Relaxed point defects in CdInPS (R3m)

Each is one defect in a periodic cell, named by the atoms that it adds and removes. Nearby atoms may have rearranged, and its site needn't be the most stable one. Unless it was free, the lattice is the bulk crystal's, which may come from another functional.

Co in place of one In atom (Cd12CoIn11P12S12, atomic moments summing to 1.9 μB), loosely relaxed in r2SCAN+rVV10:
48
Lattice="-8.2957 2.3947 -6.7905 -2.0739 -8.3816 -6.7905 -10.3696 1.1974 6.7905" pbc="T T T"
P -10.32 -5.962 -11.073
In -10.397 -3.556 -10.277
S -4.11 -7.184 -7.746
S -14.495 -3.615 -7.706
S -10.37 -3.575 -7.746
S -6.285 -3.633 -7.72
S -8.273 0.026 -7.746
Cd -16.618 -4.791 -6.817
Cd -4.173 -4.787 -6.804
Cd -14.529 -1.209 -6.782
Cd -10.347 -1.183 -6.797
Cd -6.229 -1.227 -6.804
Cd -12.406 -4.796 -6.72
Cd -8.363 -4.833 -6.741
P -16.536 -4.831 -4.273
P -4.231 -4.796 -4.261
P -6.265 -1.274 -4.262
P -10.386 -1.191 -4.26
P -18.669 -1.133 -4.272
P -12.439 2.368 -4.259
P -12.175 -4.878 -4.189
P -8.542 -4.94 -4.185
P -14.544 -1.214 -4.241
In -14.396 -5.973 -3.491
In -16.637 -2.425 -3.48
In -12.458 -2.447 -3.497
In -4.148 -2.4 -3.467
In -6.201 1.148 -3.488
In -14.565 1.209 -3.495
In -10.331 1.212 -3.477
Co -10.362 -5.986 -3.353
In -6.331 -6.023 -3.448
In -8.377 -2.482 -3.446
S -10.322 -5.963 -1.094
S -12.459 -2.4 -0.953
S -6.202 1.181 -0.957
S -8.3 -2.373 -0.914
S -4.142 -2.396 -0.939
S -14.526 1.181 -0.95
S -10.344 1.209 -0.944
Cd -12.371 -7.146 -0.035
Cd -10.383 -3.621 -0.025
Cd -12.434 0.002 -0.036
Cd -4.121 0.006 -0.006
Cd -8.28 0.031 0.065
P -12.425 0.008 2.508
P -8.232 0.273 2.597
In -10.293 -1.101 3.299

Co in place of one In atom (Cd12CoIn11P12S12, charge +2), loosely relaxed in r2SCAN+rVV10:
48
Lattice="-8.2957 2.3947 -6.7905 -2.0739 -8.3816 -6.7905 -10.3696 1.1974 6.7905" pbc="T T T"
P -10.312 -5.957 -11.1
In -10.401 -3.556 -10.291
S -4.117 -7.176 -7.779
S -8.273 0.023 -7.782
S -14.483 -3.606 -7.674
S -10.356 -3.578 -7.742
S -6.291 -3.633 -7.717
Cd -16.602 -4.792 -6.85
Cd -12.368 -4.824 -6.803
Cd -8.348 -4.818 -6.757
Cd -4.189 -4.794 -6.811
Cd -14.502 -1.186 -6.777
Cd -10.348 -1.178 -6.824
Cd -6.249 -1.231 -6.812
P -16.542 -4.817 -4.306
P -4.23 -4.787 -4.272
P -6.257 -1.275 -4.272
P -10.368 -1.199 -4.29
P -18.659 -1.149 -4.306
P -12.439 2.391 -4.286
P -12.095 -4.993 -4.196
P -14.541 -1.214 -4.246
P -8.575 -4.953 -4.145
In -14.429 -6.025 -3.507
In -16.631 -2.424 -3.473
In -12.416 -2.435 -3.48
In -4.159 -2.405 -3.452
In -6.203 1.146 -3.501
In -14.535 1.235 -3.479
In -10.335 1.211 -3.521
Co -10.333 -5.971 -3.385
In -6.292 -6.034 -3.423
In -8.367 -2.438 -3.424
S -10.368 -5.989 -1.26
S -12.461 -2.438 -0.96
S -14.565 1.2 -0.96
S -10.375 1.196 -0.975
S -6.205 1.203 -0.951
S -8.292 -2.358 -0.885
S -4.135 -2.387 -0.941
Cd -12.426 -7.175 -0.061
Cd -10.376 -3.603 -0.059
Cd -12.468 -0.015 -0.094
Cd -4.124 0.011 -0.031
Cd -8.292 0.084 -0.011
P -12.458 -0.012 2.444
P -8.298 0.396 2.597
In -10.358 -1.109 3.282

Co in place of one In atom (Cd12CoIn11P12S12, charge -2, atomic moments summing to 1.8 μB), relaxed in r2SCAN+rVV10:
48
Lattice="-8.2957 2.3947 -6.7905 -2.0739 -8.3816 -6.7905 -10.3696 1.1974 6.7905" pbc="T T T"
P -10.346 -5.981 -11.076
In -10.378 -3.581 -10.261
S -4.128 -7.191 -7.743
S -14.494 -3.614 -7.725
S -10.356 -3.595 -7.729
S -6.247 -3.612 -7.722
S -8.288 0.014 -7.742
Cd -16.661 -4.75 -6.834
Cd -14.554 -1.222 -6.782
Cd -10.359 -1.197 -6.781
Cd -12.432 -4.786 -6.686
Cd -8.312 -4.803 -6.638
P -16.572 -4.809 -4.28
P -4.183 -4.793 -4.255
P -18.673 -1.178 -4.279
P -6.243 -1.232 -4.255
P -12.226 -4.89 -4.174
P -14.521 -1.205 -4.242
P -10.369 -1.206 -4.245
P -12.451 2.397 -4.246
P -8.563 -4.948 -4.133
In -14.415 -5.927 -3.518
In -6.34 -5.943 -3.498
In -12.453 -2.478 -3.521
In -8.317 -2.525 -3.499
In -16.611 -2.409 -3.484
In -4.123 -2.383 -3.491
In -14.591 1.224 -3.522
In -10.36 1.201 -3.48
In -6.208 1.178 -3.471
Co -10.437 -6.032 -3.441
S -10.339 -5.974 -1.123
S -12.434 -2.393 -0.952
S -14.506 1.198 -0.954
S -8.299 -2.371 -0.937
S -4.153 -2.402 -0.944
S -10.341 1.209 -0.939
S -6.213 1.205 -0.939
Cd -12.336 -7.127 -0.052
Cd -10.366 -3.679 -0.044
Cd -14.51 -3.593 -0.009
Cd -16.585 0.001 -0.009
Cd -12.43 0.003 -0.007
Cd -4.139 0.003 0.009
Cd -8.282 0.001 0.101
P -12.405 0.016 2.539
P -8.269 0.229 2.613
In -10.261 -1.147 3.273

Co in place of one In atom (Cd12CoIn11P12S12, charge -4), loosely relaxed in r2SCAN+rVV10:
48
Lattice="-8.2957 2.3947 -6.7905 -2.0739 -8.3816 -6.7905 -10.3696 1.1974 6.7905" pbc="T T T"
P -10.385 -6.013 -11.054
In -10.357 -3.6 -10.261
S -4.141 -7.209 -7.756
S -14.501 -3.621 -7.766
S -8.295 -0.01 -7.757
S -10.367 -3.625 -7.737
S -6.209 -3.604 -7.744
Cd -16.637 -4.754 -6.828
Cd -14.569 -1.243 -6.798
Cd -10.364 -1.231 -6.78
Cd -12.473 -4.807 -6.636
Cd -8.288 -4.798 -6.583
P -16.567 -4.802 -4.272
P -4.148 -4.808 -4.281
P -10.328 -1.26 -4.252
P -18.648 -1.206 -4.274
P -14.467 -1.186 -4.264
P -6.214 -1.209 -4.277
P -12.466 2.431 -4.252
P -12.078 -5.052 -4.138
P -8.803 -5.094 -4.102
In -14.372 -5.915 -3.561
In -6.418 -5.844 -3.575
In -8.244 -2.659 -3.575
In -12.418 -2.598 -3.592
In -14.673 1.293 -3.59
In -16.549 -2.391 -3.508
In -4.11 -2.394 -3.524
In -10.419 1.151 -3.491
In -6.205 1.191 -3.467
Co -10.456 -6.047 -3.242
S -10.369 -6.008 -1.055
S -12.405 -2.41 -0.984
S -8.297 -2.388 -0.974
S -4.149 -2.415 -0.962
S -14.496 1.209 -0.981
S -10.356 1.189 -0.953
S -6.233 1.194 -0.944
Cd -12.378 -7.168 -0.029
Cd -10.345 -3.681 -0.041
Cd -14.474 -3.604 -0.03
Cd -16.565 0.014 -0.027
Cd -12.436 -0.014 -0.017
Cd -4.16 -0.007 0.01
Cd -8.309 -0.04 0.161
P -12.401 0.001 2.528
P -8.327 0.431 2.658
In -10.209 -1.144 3.225

Co in place of one In atom (Cd12CoIn11P12S12, charge -3, atomic moments summing to 1.1 μB), loosely relaxed in r2SCAN+rVV10:
48
Lattice="-8.2957 2.3947 -6.7905 -2.0739 -8.3816 -6.7905 -10.3696 1.1974 6.7905" pbc="T T T"
P -10.355 -5.987 -11.054
In -10.367 -3.57 -10.268
S -14.493 -3.618 -7.753
S -4.123 -7.196 -7.743
S -10.364 -3.594 -7.739
S -6.229 -3.604 -7.739
S -8.286 0.018 -7.742
Cd -16.611 -4.778 -6.803
Cd -10.359 -1.199 -6.793
Cd -12.444 -4.792 -6.653
Cd -8.307 -4.8 -6.668
P -16.53 -4.816 -4.254
P -4.18 -4.799 -4.271
P -14.503 -1.197 -4.262
P -10.373 -1.219 -4.259
P -6.247 -1.23 -4.271
P -18.655 -1.143 -4.258
P -12.467 2.395 -4.258
P -12.074 -5.001 -4.158
P -8.594 -4.966 -4.167
In -12.448 -2.565 -3.566
In -14.666 1.267 -3.566
In -14.342 -5.918 -3.535
In -6.356 -5.939 -3.529
In -8.32 -2.542 -3.526
In -16.587 -2.398 -3.507
In -4.122 -2.384 -3.513
In -10.383 1.187 -3.479
In -6.194 1.18 -3.477
Co -10.366 -5.987 -3.248
S -10.325 -5.974 -0.995
S -12.426 -2.395 -0.972
S -8.3 -2.367 -0.961
S -4.155 -2.405 -0.966
S -14.502 1.2 -0.974
S -10.35 1.203 -0.948
S -6.215 1.195 -0.949
Cd -12.365 -7.145 -0.023
Cd -14.495 -3.594 -0.025
Cd -10.361 -3.631 -0.017
Cd -6.267 -3.623 -0.006
Cd -16.575 0.01 -0.025
Cd -12.433 -0.002 -0.016
Cd -4.141 0.001 -0.002
Cd -8.293 -0.004 0.139
P -12.402 0.012 2.532
P -8.289 0.418 2.635
In -10.211 -1.094 3.254

Co in place of one In atom (Cd12CoIn11P12S12, charge -1, atomic moments summing to 2.6 μB), relaxed in r2SCAN+rVV10:
48
Lattice="-8.2957 2.3947 -6.7905 -2.0739 -8.3816 -6.7905 -10.3696 1.1974 6.7905" pbc="T T T"
P -10.352 -5.983 -11.075
In -10.367 -3.582 -10.265
S -4.14 -7.195 -7.752
S -8.296 0.006 -7.752
S -14.489 -3.612 -7.716
S -10.36 -3.599 -7.732
S -6.251 -3.615 -7.725
Cd -16.626 -4.773 -6.823
Cd -4.156 -4.801 -6.8
Cd -14.539 -1.214 -6.78
Cd -10.363 -1.202 -6.79
Cd -6.231 -1.206 -6.802
Cd -12.421 -4.806 -6.704
Cd -8.319 -4.808 -6.689
P -16.56 -4.808 -4.275
P -4.173 -4.803 -4.258
P -18.662 -1.167 -4.277
P -10.371 -1.21 -4.253
P -6.245 -1.22 -4.261
P -12.455 2.393 -4.251
P -12.233 -4.909 -4.184
P -8.469 -4.893 -4.164
P -14.517 -1.202 -4.242
In -14.423 -5.964 -3.516
In -6.293 -5.969 -3.475
In -12.444 -2.48 -3.51
In -8.313 -2.472 -3.475
In -16.604 -2.407 -3.482
In -4.147 -2.397 -3.483
In -14.591 1.232 -3.511
In -10.365 1.197 -3.485
In -6.206 1.186 -3.476
Co -10.343 -5.975 -3.362
S -10.351 -5.982 -1.068
S -12.447 -2.404 -0.955
S -14.523 1.193 -0.956
S -10.357 1.201 -0.95
S -8.295 -2.368 -0.925
S -4.15 -2.4 -0.944
S -6.218 1.202 -0.943
Cd -12.391 -7.158 -0.042
Cd -10.37 -3.639 -0.034
Cd -12.445 -0.004 -0.025
Cd -4.146 0.002 0.003
Cd -8.295 0.022 0.083
P -12.437 -0.002 2.519
P -8.29 0.237 2.603
In -10.296 -1.134 3.274

Co in place of one In atom (Cd12CoIn11P12S12, charge +1, atomic moments summing to 1 μB), loosely relaxed in r2SCAN+rVV10:
48
Lattice="-8.2957 2.3947 -6.7905 -2.0739 -8.3816 -6.7905 -10.3696 1.1974 6.7905" pbc="T T T"
P -10.295 -5.952 -11.087
In -10.395 -3.551 -10.276
S -4.114 -7.173 -7.756
S -8.263 0.017 -7.757
S -14.488 -3.617 -7.683
S -10.353 -3.574 -7.733
S -6.287 -3.637 -7.708
Cd -16.623 -4.797 -6.853
Cd -4.173 -4.785 -6.795
Cd -14.51 -1.201 -6.781
Cd -10.342 -1.175 -6.795
Cd -6.226 -1.231 -6.795
Cd -12.378 -4.795 -6.735
Cd -8.353 -4.831 -6.731
P -16.544 -4.818 -4.299
P -4.225 -4.787 -4.255
P -6.256 -1.279 -4.255
P -10.373 -1.179 -4.258
P -18.662 -1.149 -4.296
P -12.422 2.371 -4.257
P -12.15 -4.868 -4.151
P -14.542 -1.219 -4.244
P -8.547 -4.946 -4.143
In -14.409 -5.973 -3.495
In -16.633 -2.425 -3.466
In -12.446 -2.411 -3.482
In -4.136 -2.394 -3.457
In -6.194 1.142 -3.488
In -14.526 1.192 -3.486
In -10.309 1.224 -3.483
Co -10.369 -5.992 -3.406
In -6.308 -6.029 -3.43
In -8.372 -2.464 -3.429
S -10.356 -5.978 -1.222
S -14.526 1.177 -0.951
S -12.461 -2.396 -0.948
S -8.295 -2.369 -0.892
S -4.131 -2.391 -0.932
S -10.323 1.217 -0.932
S -6.193 1.193 -0.946
Cd -12.401 -7.164 -0.056
Cd -10.389 -3.62 -0.057
Cd -12.425 0.009 -0.037
Cd -4.113 0.003 -0.004
Cd -8.261 0.047 0.054
P -12.413 0.013 2.503
P -8.207 0.286 2.636
In -10.296 -1.113 3.294
